Relaxed structures from a DFT study of the C40 NbSi2(0001) / 6.7 O atoms per nm² / C40 NbSi2(0001) junction

They can include metastable forms and reference structures, such as a clean host or a free molecule. Learned potentials proposed many of the starting structures, and made any amorphous part.

The stack (Nb29O4Si58), relaxed in r2SCAN under constraints:
91
Lattice="8.3041 0 0 -4.1521 7.1916 0 0 0 36" pbc="T T F"
Nb 4.152 0 6.5
Si 6.886 0.059 6.5
Si 5.57 2.338 6.5
Nb 0 2.397 6.5
Si 2.734 2.456 6.5
Si 1.418 4.736 6.5
Nb 4.152 4.794 6.5
Si -1.418 4.853 6.5
Si -2.734 7.133 6.5
Nb 2.076 1.199 8.694
Si 4.912 1.199 8.694
Si 7.544 1.199 8.694
Nb -2.076 3.596 8.694
Si 0.76 3.596 8.694
Si 3.392 3.596 8.694
Si -3.392 5.993 8.694
Si -0.76 5.993 8.694
Nb 2.076 5.993 8.694
Nb 4.155 2.404 10.85
Si 5.529 0.056 10.903
Si 6.879 2.351 10.867
Si 1.422 2.456 10.855
Si 2.717 4.743 10.873
Nb -0.034 4.801 10.934
Si -2.747 4.863 10.86
Si -1.365 7.14 10.905
Nb -4.147 7.191 10.919
Nb 0.048 2.349 12.99
Si 2.768 2.449 13.046
Si 5.587 2.443 13.027
Nb 4.105 4.813 13.018
Si 6.866 0.126 13.104
Si 1.381 4.735 13.089
Si -2.642 7.049 13.08
Nb 4.21 0.087 13.211
Si -1.526 4.565 13.288
O -1.348 4.926 14.937
Si -0.514 1.181 15.242
Si 0.926 3.488 15.192
Si 3.338 3.646 15.207
Si 4.672 6.192 15.236
O 4.226 0.061 15.296
Nb 2.221 1.156 15.273
Nb 2.024 6.054 15.272
Si -1.222 4.22 16.413
O 5.522 3.584 16.564
Si 6.896 0.202 17.373
O -1.292 5.57 17.402
Si -2.6 6.951 17.433
Nb 4.229 0.104 17.457
Nb 0.143 2.407 17.48
Si 2.81 2.537 17.453
Si 1.475 4.727 17.488
Nb 4.017 4.893 17.53
Si 5.671 2.245 17.604
Nb -0.092 4.955 19.543
Nb 0.015 0.048 19.589
Si -1.407 2.636 19.642
Si 5.556 0.05 19.664
Si 2.761 0.217 19.678
Si 1.427 2.394 19.685
Nb 4.149 2.475 19.688
Si 2.672 4.971 19.694
Si 5.434 4.802 19.774
Si 0.713 1.295 21.842
Nb 6.218 1.318 21.837
Si -0.75 3.748 21.833
Si 0.712 6.094 21.826
Si 3.374 6.115 21.847
Si 3.369 1.316 21.874
Nb 2.037 3.705 21.854
Si 4.87 3.693 21.883
Nb -2.106 6.115 21.855
Nb 4.127 0.115 24.04
Si 6.861 0.056 24.04
Si 1.393 0.174 24.04
Nb -0.025 2.512 24.04
Si 2.709 2.454 24.04
Si 5.545 2.571 24.04
Si -1.443 4.851 24.04
Nb 4.127 4.91 24.04
Si 1.393 4.968 24.04
Nb -0.025 0.115 26.234
Si 5.545 0.056 26.234
Si 2.709 0.174 26.234
Si 1.393 2.454 26.234
Nb 4.127 2.512 26.234
Si -1.443 2.571 26.234
Si -2.759 4.851 26.234
Nb -0.025 4.91 26.234
Si 2.709 4.968 26.234

The stack (Nb29O4Si58), relaxed in r2SCAN under constraints:
91
Lattice="8.3041 0 0 -4.1521 7.1916 0 0 0 36" pbc="T T F"
Nb 4.152 0 6.5
Si 6.886 0.059 6.5
Si 5.57 2.338 6.5
Nb 0 2.397 6.5
Si 2.734 2.456 6.5
Si 1.418 4.736 6.5
Nb 4.152 4.794 6.5
Si -1.418 4.853 6.5
Si -2.734 7.133 6.5
Nb 2.076 1.199 8.694
Si 4.912 1.199 8.694
Si 7.544 1.199 8.694
Nb -2.076 3.596 8.694
Si 0.76 3.596 8.694
Si 3.392 3.596 8.694
Si -3.392 5.993 8.694
Si -0.76 5.993 8.694
Nb 2.076 5.993 8.694
Si 5.559 0.051 10.901
Si 6.895 2.338 10.884
Nb 4.164 2.401 10.881
Si 1.408 2.454 10.885
Si 2.716 4.735 10.871
Nb 0.002 4.791 10.893
Si -2.725 4.855 10.866
Si -1.391 7.142 10.892
Nb 4.138 7.19 10.888
Nb 4.149 4.794 13.003
Si -2.734 7.102 13.046
Si 6.875 0.061 13.133
Nb -0.003 2.399 13.091
Si 5.597 2.352 13.076
Si 2.726 2.486 13.056
Si -1.435 4.821 13.071
Si 1.427 4.753 13.12
Nb 0.011 7.188 13.132
Nb 2.114 1.163 15.122
Si 3.43 3.63 15.234
Si 4.811 6.007 15.221
Si -0.583 1.081 15.342
Si 4.755 1.446 15.349
Si 0.807 3.586 15.327
Nb 6.193 3.616 15.296
Si -0.895 5.921 15.351
Nb 2.041 6.017 15.366
Si 4.148 0.015 17.143
Si 1.601 1.639 17.491
Nb 6.379 1.54 17.631
Nb -0.15 4.504 17.642
Si 5.521 4.095 17.81
Si 2.582 5.764 17.854
O 0.099 2.304 18.002
O 4.135 5.053 18.018
O 2.582 2.712 18.244
O 1.762 0.321 18.534
Nb 3.973 0.128 19.827
Si 5.267 2.572 19.848
Si 6.845 0.12 19.882
Si 2.782 2.704 19.92
Si 1.304 4.897 19.906
Si -1.563 4.984 19.889
Si 1.055 0.085 20.044
Nb -0.23 2.575 20.071
Nb 4.034 4.97 20.164
Si 4.74 1.327 22.111
Nb 1.901 1.38 22.112
Si -0.902 6.176 22.126
Si 7.352 1.37 22.205
Nb 6.073 3.745 22.158
Si 0.589 3.766 22.191
Si 3.22 3.769 22.246
Nb 1.922 6.16 22.152
Si -3.523 6.141 22.264
Si 2.571 0.104 24.368
Si 5.407 0.222 24.368
Nb 8.141 0.163 24.368
Si 6.723 2.501 24.368
Si 1.254 2.619 24.368
Nb 3.989 2.56 24.368
Si 2.571 4.898 24.368
Nb -0.163 4.957 24.368
Si 5.407 5.016 24.368
Si 1.254 0.104 26.562
Nb 3.989 0.163 26.562
Si 6.723 0.222 26.562
Si 5.407 2.501 26.562
Nb -0.163 2.56 26.562
Si 2.571 2.619 26.562
Si 1.254 4.898 26.562
Si -1.581 5.016 26.562
Nb 3.989 4.957 26.562

The stack (Nb29O4Si58), relaxed in r2SCAN under constraints:
91
Lattice="8.3041 0 0 -4.1521 7.1916 0 0 0 36" pbc="T T F"
Nb 4.152 0 6.5
Si 6.886 0.059 6.5
Si 5.57 2.338 6.5
Nb 0 2.397 6.5
Si 2.734 2.456 6.5
Si 1.418 4.736 6.5
Nb 4.152 4.794 6.5
Si -1.418 4.853 6.5
Si -2.734 7.133 6.5
Nb 2.076 1.199 8.694
Si 4.912 1.199 8.694
Si 7.544 1.199 8.694
Nb -2.076 3.596 8.694
Si 0.76 3.596 8.694
Si 3.392 3.596 8.694
Si -3.392 5.993 8.694
Si -0.76 5.993 8.694
Nb 2.076 5.993 8.694
Si -2.761 4.861 10.812
Si 5.516 0.037 10.916
Nb 8.287 0.004 10.939
Si 6.888 2.324 10.856
Si 1.408 2.444 10.884
Nb 4.152 2.385 10.883
Si 2.728 4.733 10.856
Nb -0.01 4.793 10.888
Si -1.373 7.147 10.908
Si 1.492 4.747 13.04
Si -1.505 4.763 12.994
Nb 4.14 4.847 12.954
Nb 0.012 2.4 13.058
Si 2.744 2.472 13.086
Si 5.579 2.475 13.084
Si -2.685 7.102 13.099
Si 6.784 0.141 13.153
Nb -0.031 7.169 13.248
O -0.782 4.011 14.568
O 5.245 2.741 14.922
O 3.932 0.009 15.284
Si -0.551 0.99 15.306
Nb 2.033 1.183 15.316
Si 3.515 3.408 15.274
Si 0.889 3.649 15.327
Nb 2.31 5.829 15.299
Si -3.435 6.053 15.267
Si -1.807 3.46 15.888
O -2.426 4.981 16.167
Nb 4.058 0.037 17.358
Si 6.711 0.117 17.456
Nb -0.124 2.385 17.509
Si 2.673 2.492 17.522
Si 1.239 4.746 17.51
Si 1.249 0.088 17.563
Nb 4.017 4.757 17.569
Si 5.385 2.268 17.699
Si -1.504 7.188 19.627
Nb 8.151 0.012 19.694
Si 1.283 2.311 19.727
Si 6.75 2.514 19.714
Si 5.438 4.747 19.715
Nb -0.139 4.803 19.708
Si 2.596 4.882 19.717
Si 1.239 7.123 19.684
Nb 3.988 2.372 19.779
Si 0.594 1.202 21.904
Si 3.217 1.194 21.923
Nb 6.071 1.21 21.895
Si -0.905 3.629 21.911
Nb 1.912 3.614 21.899
Si 4.76 3.626 21.905
Nb -2.241 6.013 21.904
Si 0.593 5.997 21.896
Si 3.238 6.011 21.907
Nb 3.996 0.014 24.097
Si 1.262 0.073 24.097
Nb -0.156 2.412 24.097
Si 2.578 2.353 24.097
Si 5.414 2.47 24.097
Si -1.574 4.75 24.097
Nb 3.996 4.809 24.097
Si 1.262 4.868 24.097
Si 2.578 7.147 24.097
Nb 8.148 0.014 26.291
Si 2.578 0.073 26.291
Si 1.262 2.353 26.291
Nb 3.996 2.412 26.291
Si 6.73 2.47 26.291
Nb -0.156 4.809 26.291
Si 5.414 4.75 26.291
Si 2.578 4.868 26.291
Si 1.262 7.147 26.291

The stack (Nb29O4Si58), relaxed in r2SCAN under constraints:
91
Lattice="8.3041 0 0 -4.1521 7.1916 0 0 0 36" pbc="T T F"
Nb 4.152 0 6.5
Si 6.886 0.059 6.5
Si 5.57 2.338 6.5
Nb 0 2.397 6.5
Si 2.734 2.456 6.5
Si 1.418 4.736 6.5
Nb 4.152 4.794 6.5
Si -1.418 4.853 6.5
Si -2.734 7.133 6.5
Nb 2.076 1.199 8.694
Si 4.912 1.199 8.694
Si 7.544 1.199 8.694
Nb -2.076 3.596 8.694
Si 0.76 3.596 8.694
Si 3.392 3.596 8.694
Si -3.392 5.993 8.694
Si -0.76 5.993 8.694
Nb 2.076 5.993 8.694
Si 5.557 0.051 10.894
Si 6.89 2.335 10.877
Nb 4.156 2.401 10.877
Si 1.406 2.454 10.884
Si 2.733 4.74 10.889
Nb 0.005 4.797 10.893
Si -2.741 4.855 10.879
Si -1.403 7.139 10.885
Nb 4.131 7.184 10.887
Si 2.71 2.498 13.037
Si -1.429 4.823 13.046
Si -2.749 7.114 13.036
Nb 4.154 0.002 13.113
Si 6.865 0.055 13.138
Si 5.592 2.331 13.063
Nb -0.017 2.413 13.083
Si 1.427 4.776 13.141
Nb 4.152 4.773 13.073
Nb 2.081 1.209 15.086
Nb -2.06 3.614 15.225
Si -3.501 6.092 15.219
Si -0.635 1.112 15.318
Si 4.717 1.423 15.316
Si 0.808 3.616 15.306
Si -0.904 5.975 15.316
Si 3.425 3.645 15.442
Nb 2.037 6.036 15.428
Si 3.995 0.079 17.165
O -2.118 3.778 17.302
Si 1.349 1.562 17.412
Nb 6.204 1.524 17.62
Nb -0.203 4.613 17.604
Si 4.487 3.553 17.729
O -0.046 2.399 17.962
Si 2.41 5.743 17.964
O 1.226 0.153 18.251
O 2.474 2.434 18.268
Nb -0.086 7.14 19.849
Si 6.841 0.046 19.896
Si 5.158 2.426 19.922
Si 2.572 2.575 19.949
Si 1.219 4.717 19.894
Si -3.132 7.109 19.889
Nb -0.367 2.51 20.037
Si -1.64 4.952 19.979
Nb 3.91 4.821 20.083
Nb 1.806 1.239 22.047
Si 4.649 1.212 22.118
Nb 1.808 6.048 22.109
Si -0.991 6.063 22.111
Si 7.264 1.261 22.173
Si 0.485 3.632 22.179
Nb 5.972 3.635 22.158
Si 3.125 3.662 22.199
Si 4.685 6.021 22.193
Nb 8.044 0.049 24.334
Si 5.309 0.107 24.334
Nb 3.892 2.446 24.334
Si 6.626 2.387 24.334
Si 1.157 2.505 24.334
Nb -0.261 4.843 24.334
Si 2.474 4.784 24.334
Si 5.309 4.902 24.334
Si -1.679 7.181 24.334
Nb 3.892 0.049 26.528
Si 6.626 0.107 26.528
Nb -0.261 2.446 26.528
Si 5.309 2.387 26.528
Si 2.474 2.505 26.528
Si 1.157 4.784 26.528
Nb 3.892 4.843 26.528
Si -1.679 4.902 26.528
Si -2.995 7.181 26.528

The stack (Nb29O4Si58), relaxed in r2SCAN under constraints:
91
Lattice="8.3041 0 0 -4.1521 7.1916 0 0 0 36" pbc="T T F"
Nb 4.152 0 6.5
Si 6.886 0.059 6.5
Si 5.57 2.338 6.5
Nb 0 2.397 6.5
Si 2.734 2.456 6.5
Si 1.418 4.736 6.5
Nb 4.152 4.794 6.5
Si -1.418 4.853 6.5
Si -2.734 7.133 6.5
Nb 2.076 1.199 8.694
Si 4.912 1.199 8.694
Si 7.544 1.199 8.694
Nb -2.076 3.596 8.694
Si 0.76 3.596 8.694
Si 3.392 3.596 8.694
Si -3.392 5.993 8.694
Si -0.76 5.993 8.694
Nb 2.076 5.993 8.694
Si -2.758 4.871 10.848
Nb 0.019 0.001 10.908
Si 5.555 0.057 10.907
Si 6.888 2.338 10.86
Nb 4.15 2.396 10.872
Si 1.41 2.454 10.853
Si 2.723 4.736 10.878
Nb -0.016 4.806 10.921
Si -1.368 7.146 10.93
Nb 0.033 2.34 13.008
Si 2.677 2.457 13.035
Nb 4.092 4.797 13.008
Si 6.925 0.09 13.102
Si 5.547 2.445 13.09
Si -1.544 4.59 13.09
Si 1.376 4.673 13.115
Si -2.642 7.039 13.127
Nb 4.253 0.073 13.191
O -1.169 4.785 14.825
Si 4.016 2.986 15.016
Si 0.266 3.732 15.248
O 3.67 4.658 15.237
Nb 2.045 6.059 15.231
O 4.417 0.046 15.273
Si -0.355 0.988 15.255
Nb 2.261 1.107 15.326
Si -1.983 5.855 15.912
O 5.273 3.039 16.126
Si 6.979 0.11 17.421
Nb 4.291 4.793 17.398
Si 5.764 2.24 17.538
Nb 0.116 2.409 17.546
Si 2.772 2.547 17.487
Si 1.461 4.701 17.454
Nb 0.12 7.137 17.471
Si 1.459 0.128 17.615
Si -1.24 4.66 17.707
Si 2.895 0.052 19.695
Si 1.538 2.314 19.707
Nb 4.273 2.387 19.669
Si -2.646 4.716 19.715
Si 2.887 4.863 19.661
Si 1.513 7.124 19.692
Nb -4.056 7.176 19.698
Si -1.285 2.481 19.759
Nb 0.15 4.811 19.753
Si 0.879 1.183 21.902
Si 3.514 1.207 21.897
Nb 6.355 1.19 21.903
Si -0.634 3.599 21.923
Nb 2.197 3.593 21.893
Si 5.024 3.576 21.903
Nb -1.958 5.991 21.887
Si 0.898 5.993 21.922
Si 3.513 5.983 21.899
Si 1.539 0.054 24.09
Si 2.855 2.333 24.09
Nb 0.121 2.392 24.09
Si 5.691 2.451 24.09
Si -1.297 4.731 24.09
Si 1.539 4.848 24.09
Nb 4.273 4.789 24.09
Si 2.855 7.128 24.09
Nb 0.121 7.186 24.09
Si 2.855 0.054 26.284
Si 1.539 2.333 26.284
Nb 4.273 2.392 26.284
Si -1.297 2.451 26.284
Si -2.613 4.73 26.284
Nb 0.121 4.789 26.284
Si 2.855 4.848 26.284
Si 1.539 7.128 26.284
Nb -4.031 7.186 26.284

The stack (Nb29O4Si58), relaxed in r2SCAN under constraints:
91
Lattice="8.3041 0 0 -4.1521 7.1916 0 0 0 36" pbc="T T F"
Nb 4.152 0 6.5
Si 6.886 0.059 6.5
Si 5.57 2.338 6.5
Nb 0 2.397 6.5
Si 2.734 2.456 6.5
Si 1.418 4.736 6.5
Nb 4.152 4.794 6.5
Si -1.418 4.853 6.5
Si -2.734 7.133 6.5
Nb 2.076 1.199 8.694
Si 4.912 1.199 8.694
Si 7.544 1.199 8.694
Nb -2.076 3.596 8.694
Si 0.76 3.596 8.694
Si 3.392 3.596 8.694
Si -3.392 5.993 8.694
Si -0.76 5.993 8.694
Nb 2.076 5.993 8.694
Si 5.552 0.048 10.863
Si -1.345 2.381 10.869
Nb 4.148 2.389 10.864
Si 1.398 2.452 10.889
Si 2.756 4.739 10.891
Nb 0.005 4.805 10.856
Si 5.485 4.811 10.865
Si -1.404 7.142 10.862
Nb 4.15 7.188 10.946
Si -1.426 4.972 12.941
Si 5.574 2.246 12.98
Si 2.71 2.292 12.997
Si 1.45 4.842 12.986
Nb 4.162 0.002 13.098
Nb 0.072 2.436 13.113
Nb 4.093 4.745 13.146
Si -2.754 7.07 13.143
Si 6.886 0.139 13.15
O 5.099 3.153 14.368
O -0.962 4.139 14.363
Si 2.07 3.535 14.912
O 0.043 7.172 15.099
Si -0.537 1.009 15.323
Nb 2.265 0.953 15.303
Nb 1.907 6.104 15.267
Si 4.752 6.024 15.367
Si -2.121 3.781 15.548
O 6.69 2.205 15.947
Si 0.677 1.034 17.634
Nb 2.025 3.434 17.628
Nb -2.174 5.613 17.571
Si 3.395 5.778 17.554
Si 3.407 0.927 17.683
Si 0.696 5.875 17.678
Nb 6.219 1.019 17.765
Si 4.643 3.354 17.823
Si -0.531 3.523 17.861
Si 4.796 5.824 19.833
Si 7.622 0.898 19.894
Nb 2.04 0.969 19.916
Si 4.785 1.043 19.893
Si 3.392 3.314 19.909
Si 0.713 3.448 19.939
Nb 6.203 3.375 19.911
Si -0.718 5.717 19.859
Nb 2.044 5.8 19.921
Nb -0.025 2.177 22.091
Si 2.809 2.158 22.104
Si 5.443 2.174 22.093
Si -1.341 4.577 22.089
Si 1.292 4.594 22.106
Nb 4.128 4.572 22.08
Si -2.863 6.961 22.089
Nb -0.026 6.968 22.088
Si 2.813 6.973 22.094
Si 0.63 0.916 24.281
Si 3.466 1.033 24.281
Nb 6.2 0.975 24.281
Si 4.782 3.313 24.281
Si -0.686 3.431 24.281
Nb 2.048 3.372 24.281
Si 0.63 5.71 24.281
Nb -2.104 5.769 24.281
Si 3.466 5.828 24.281
Si 7.618 0.916 26.475
Nb 2.048 0.975 26.475
Si 4.782 1.033 26.475
Si 3.466 3.313 26.475
Si 0.63 3.431 26.475
Nb 6.2 3.372 26.475
Si -0.686 5.71 26.475
Nb 2.048 5.769 26.475
Si 4.782 5.828 26.475

The stack (Nb29O4Si58), relaxed in r2SCAN under constraints:
91
Lattice="8.3041 0 0 -4.1521 7.1916 0 0 0 36" pbc="T T F"
Nb 4.152 0 6.5
Si 6.886 0.059 6.5
Si 5.57 2.338 6.5
Nb 0 2.397 6.5
Si 2.734 2.456 6.5
Si 1.418 4.736 6.5
Nb 4.152 4.794 6.5
Si -1.418 4.853 6.5
Si -2.734 7.133 6.5
Nb 2.076 1.199 8.694
Si 4.912 1.199 8.694
Si 7.544 1.199 8.694
Nb -2.076 3.596 8.694
Si 0.76 3.596 8.694
Si 3.392 3.596 8.694
Si -3.392 5.993 8.694
Si -0.76 5.993 8.694
Nb 2.076 5.993 8.694
Si 5.594 0.065 10.849
Si -1.411 7.12 10.832
Nb 0.012 0.035 10.944
Nb 4.139 2.372 10.91
Si 6.866 2.354 10.899
Si 1.405 2.464 10.855
Si 2.761 4.738 10.915
Si -2.791 4.843 10.919
Nb -0.019 4.788 10.851
Nb 0.03 7.127 12.929
Nb -0.012 2.449 13.039
Si 1.421 4.722 13.011
Si -1.495 4.833 13.033
Si 2.703 2.319 13.152
Si 5.552 2.302 13.186
Nb 4.118 4.786 13.236
Si 2.666 7.149 13.151
Si -2.598 7.186 13.157
O 1.654 0.109 15.001
O -0.2 2.185 15.016
O 0.083 7.146 14.977
Si 3.557 3.351 15.351
Nb -1.93 3.586 15.387
Nb 1.666 5.847 15.411
Si 4.685 5.986 15.514
Si 3.075 0.86 15.676
Si 7.035 1.055 15.675
O -0.097 4.682 15.714
Si 2.494 4.577 17.578
Si 5.357 4.794 17.583
Si 6.594 2.238 17.725
Nb 3.856 2.253 17.716
Nb -0.24 4.696 17.668
Si 1.133 7.14 17.75
Si 1.114 2.202 17.826
Nb 3.843 7.058 17.794
Si -1.72 7.085 17.851
Nb 3.873 4.684 19.846
Si 5.268 2.224 19.923
Si 2.444 2.357 19.928
Si 1.124 4.637 19.916
Si -1.666 4.737 19.921
Si 2.436 7.144 19.924
Nb -0.308 2.304 19.973
Si -3.057 7.039 19.979
Nb -0.282 7.08 19.969
Nb 1.793 1.096 22.131
Si 4.628 1.092 22.138
Si 7.257 1.093 22.139
Si 0.482 3.495 22.132
Si 3.126 3.506 22.113
Nb 5.939 3.491 22.119
Si -1.05 5.887 22.137
Nb 1.795 5.884 22.12
Si 4.607 5.866 22.116
Si 6.602 2.234 24.317
Nb 3.868 2.292 24.317
Si 1.134 2.351 24.317
Si 2.45 4.631 24.317
Nb -0.284 4.689 24.317
Si 5.286 4.748 24.317
Si -1.702 7.028 24.317
Si 1.134 7.145 24.317
Nb 3.868 7.087 24.317
Si 5.286 2.234 26.511
Nb -0.284 2.292 26.511
Si 2.45 2.351 26.511
Si 1.134 4.631 26.511
Si -1.702 4.748 26.511
Nb 3.868 4.689 26.511
Si -3.018 7.028 26.511
Nb -0.284 7.087 26.511
Si 2.45 7.145 26.511

The stack (Nb29O4Si58), relaxed in r2SCAN under constraints:
91
Lattice="8.3041 0 0 -4.1521 7.1916 0 0 0 36" pbc="T T F"
Nb 4.152 0 6.5
Si 6.886 0.059 6.5
Si 5.57 2.338 6.5
Nb 0 2.397 6.5
Si 2.734 2.456 6.5
Si 1.418 4.736 6.5
Nb 4.152 4.794 6.5
Si -1.418 4.853 6.5
Si -2.734 7.133 6.5
Nb 2.076 1.199 8.694
Si 4.912 1.199 8.694
Si 7.544 1.199 8.694
Nb -2.076 3.596 8.694
Si 0.76 3.596 8.694
Si 3.392 3.596 8.694
Si -3.392 5.993 8.694
Si -0.76 5.993 8.694
Nb 2.076 5.993 8.694
Si 6.919 2.356 10.85
Si -2.778 4.838 10.826
Si 5.537 0.043 10.892
Si 1.405 2.435 10.873
Nb 4.136 2.384 10.88
Nb 0.023 4.812 10.864
Si 2.745 4.754 10.885
Si -1.38 7.157 10.892
Nb 4.149 7.191 10.947
Si 5.535 2.311 13.04
Nb -0.008 2.399 13.026
Nb 4.169 4.781 13.042
Si -1.419 4.915 12.957
Si 6.837 0.111 13.15
Si 2.607 2.497 13.072
Si 1.484 4.738 13.076
Si -2.682 7.086 13.121
Nb 4.144 0.01 13.17
O -0.927 3.982 14.306
O 5.004 3.12 14.466
O 4.138 0.279 15.193
Si -0.502 1.04 15.288
Nb 2.202 1.114 15.278
Si 3.529 3.443 15.313
Nb 2.233 5.904 15.301
Si 4.782 6.089 15.321
Si 0.148 4.264 15.575
O -0.962 5.44 16.277
Nb 0.01 7.161 17.322
Si 6.813 0.183 17.416
Nb 0.049 2.405 17.505
Si 5.519 2.401 17.472
Si 2.761 2.454 17.482
Si -2.767 7.169 17.5
Si -1.548 4.507 17.572
Si 1.524 4.673 17.568
Nb 4.127 4.783 17.554
Si 2.78 0.023 19.623
Si 1.36 7.121 19.636
Si 1.429 2.289 19.682
Nb 4.151 2.366 19.701
Si 6.883 2.456 19.673
Si 5.526 4.713 19.744
Nb -0.003 4.783 19.682
Si 2.739 4.881 19.718
Nb 4.126 7.189 19.652
Si 0.754 1.175 21.866
Si 3.38 1.178 21.875
Nb 6.226 1.177 21.852
Si -0.754 3.583 21.872
Nb 2.073 3.582 21.868
Si 4.906 3.57 21.89
Nb -2.078 5.986 21.862
Si 0.755 5.979 21.876
Si 3.394 5.995 21.882
Si 1.415 0.045 24.06
Si 2.731 2.324 24.06
Nb -0.003 2.383 24.06
Si 5.567 2.442 24.06
Si -1.421 4.722 24.06
Si 1.415 4.839 24.06
Nb 4.149 4.78 24.06
Si 2.731 7.119 24.06
Nb -0.003 7.178 24.06
Si 2.731 0.045 26.254
Si 1.415 2.324 26.254
Nb 4.149 2.383 26.254
Si 6.883 2.442 26.254
Si 5.567 4.722 26.254
Nb -0.003 4.78 26.254
Si 2.731 4.839 26.254
Si 1.415 7.119 26.254
Nb 4.149 7.178 26.254

The stack (Nb29O4Si58), relaxed in r2SCAN under constraints:
91
Lattice="8.3041 0 0 -4.1521 7.1916 0 0 0 36" pbc="T T F"
Nb 4.152 0 6.5
Si 6.886 0.059 6.5
Si 5.57 2.338 6.5
Nb 0 2.397 6.5
Si 2.734 2.456 6.5
Si 1.418 4.736 6.5
Nb 4.152 4.794 6.5
Si -1.418 4.853 6.5
Si -2.734 7.133 6.5
Nb 2.076 1.199 8.694
Si 4.912 1.199 8.694
Si 7.544 1.199 8.694
Nb -2.076 3.596 8.694
Si 0.76 3.596 8.694
Si 3.392 3.596 8.694
Si -3.392 5.993 8.694
Si -0.76 5.993 8.694
Nb 2.076 5.993 8.694
Nb 8.291 0 10.887
Si 5.572 0.055 10.895
Si 6.893 2.337 10.89
Nb 4.164 2.397 10.886
Si 1.401 2.45 10.887
Si 2.724 4.738 10.878
Nb 0.001 4.793 10.899
Si -2.732 4.85 10.871
Si -1.405 7.139 10.885
Si 2.739 2.491 13.039
Nb 4.154 4.794 13.032
Si -2.739 7.079 13.048
Si 6.881 0.057 13.143
Nb -0.006 2.399 13.103
Si 5.583 2.353 13.118
Si -1.45 4.817 13.079
Si 1.439 4.758 13.113
Nb 0.008 7.181 13.089
Nb 2.082 1.188 15.09
Si 3.437 3.589 15.249
Si 4.778 1.343 15.29
Si 0.796 3.62 15.315
Nb 6.174 3.648 15.333
Si -0.731 5.901 15.297
Si 4.802 6.002 15.298
Si -0.624 1.096 15.385
Nb 2.076 5.993 15.362
Si 1.366 1.928 17.325
Si -1.148 7.174 17.252
Nb 6.168 1.507 17.59
Nb -0.007 4.705 17.612
Si 5.544 4.263 17.843
Si 2.62 5.91 17.896
O 4.215 0.867 17.991
O -0.093 2.49 17.975
O 1.576 0.424 18.218
O 2.403 2.832 18.222
Si -1.472 5.227 19.833
Si 7.076 0.271 19.882
Si 5.348 2.779 19.93
Si 2.822 2.87 19.857
Si 1.413 5.037 19.928
Si 1.289 0.196 19.956
Nb 4.264 0.319 20.009
Nb -0.151 2.763 20.044
Nb 4.134 5.124 20.056
Nb 2.062 1.538 22.046
Nb -2.069 3.928 22.135
Si -0.766 6.327 22.146
Nb 2.045 6.336 22.134
Si -0.793 1.543 22.186
Si 4.9 1.518 22.169
Si 0.735 3.925 22.17
Si 3.361 3.945 22.193
Si -3.4 6.3 22.202
Nb -0.016 0.334 24.347
Si 2.718 0.275 24.347
Si 5.554 0.393 24.347
Si -1.434 2.673 24.347
Nb 4.136 2.731 24.347
Si 1.402 2.79 24.347
Nb -0.016 5.128 24.347
Si 2.718 5.07 24.347
Si -2.75 5.187 24.347
Si 1.402 0.275 26.541
Nb 4.136 0.334 26.541
Si 6.87 0.393 26.541
Nb -0.016 2.731 26.541
Si 5.554 2.673 26.541
Si 2.718 2.79 26.541
Si 1.402 5.07 26.541
Nb 4.136 5.128 26.541
Si -1.434 5.187 26.541

The stack (Nb32O4Si64), relaxed in r2SCAN under constraints:
100
Lattice="8.3041 0 0 -4.1521 7.1916 0 0 0 36" pbc="T T F"
Nb 4.152 0 6.5
Si 6.886 0.059 6.5
Si 5.57 2.338 6.5
Nb 0 2.397 6.5
Si 2.734 2.456 6.5
Si 1.418 4.736 6.5
Nb 4.152 4.794 6.5
Si -1.418 4.853 6.5
Si -2.734 7.133 6.5
Nb 2.076 1.199 8.694
Si 4.912 1.199 8.694
Si 7.544 1.199 8.694
Nb -2.076 3.596 8.694
Si 0.76 3.596 8.694
Si 3.392 3.596 8.694
Si -3.392 5.993 8.694
Si -0.76 5.993 8.694
Nb 2.076 5.993 8.694
Si 5.561 0.055 10.893
Si 6.907 2.341 10.875
Nb 4.148 2.397 10.879
Si 1.409 2.459 10.883
Si 2.736 4.732 10.886
Nb 0.008 4.796 10.877
Si -2.751 4.851 10.875
Si -1.405 7.139 10.888
Nb 4.148 7.191 10.895
Si 5.601 2.339 13.019
Si -1.443 4.853 13.019
Nb 4.15 0.004 13.132
Si 6.886 0.027 13.103
Nb 0.008 2.384 13.102
Si 2.703 2.459 13.073
Si 1.442 4.737 13.095
Nb 4.148 4.803 13.094
Si -2.732 7.161 13.079
Nb 2.006 1.25 15.247
Si 4.915 1.273 15.234
Nb -2.064 3.586 15.215
Si -0.696 5.87 15.225
Si 7.461 1.216 15.324
Si 3.549 3.43 15.251
Si 0.587 3.717 15.301
Nb 2.186 5.929 15.313
Si -3.282 6.007 15.266
O 4.675 1.158 17.022
O -0.725 6.114 17.011
Si -0.581 2.706 17.418
Si 4.776 2.949 17.444
Nb 2.099 3.667 17.392
O 2.5 5.723 17.438
O 2.146 1.12 17.472
Si -2.245 5.174 17.481
Nb 4.134 7.154 17.464
Si 3.632 0.262 18.04
Si 7.544 1.297 19.595
Si 0.604 3.599 19.618
Nb 6.164 3.617 19.633
Nb 2.024 5.983 19.569
Nb 1.983 1.263 19.714
Si 3.4 3.622 19.712
Si 4.773 5.936 19.72
Si 4.811 1.339 19.788
Si -0.737 5.84 19.78
Si 3.402 1.144 21.881
Nb 6.173 1.208 21.913
Si 0.592 1.282 21.891
Si -0.741 3.539 21.896
Nb 1.993 3.618 21.926
Si 4.756 3.691 21.901
Nb -2.17 6.02 21.918
Si 3.369 5.964 21.851
Si 0.619 6.084 21.872
Si 2.761 0.018 24.098
Si 5.385 0.027 24.098
Nb 8.223 0.019 24.078
Si 1.238 2.422 24.094
Nb 4.072 2.417 24.079
Si 6.905 2.419 24.095
Nb -0.077 4.821 24.084
Si 2.761 4.815 24.09
Si 5.391 4.821 24.094
Nb 1.996 1.22 26.276
Si 4.731 1.161 26.276
Si -0.738 1.279 26.276
Si 0.578 3.558 26.276
Nb 6.148 3.617 26.276
Si 3.414 3.676 26.276
Nb 1.996 6.014 26.276
Si 4.731 5.955 26.276
Si -0.738 6.073 26.276
Si 3.414 1.161 28.47
Nb 6.148 1.22 28.47
Si 0.578 1.279 28.47
Si -0.738 3.558 28.47
Nb 1.996 3.617 28.47
Si 4.731 3.676 28.47
Nb -2.156 6.014 28.47
Si 3.414 5.955 28.47
Si 0.578 6.073 28.47
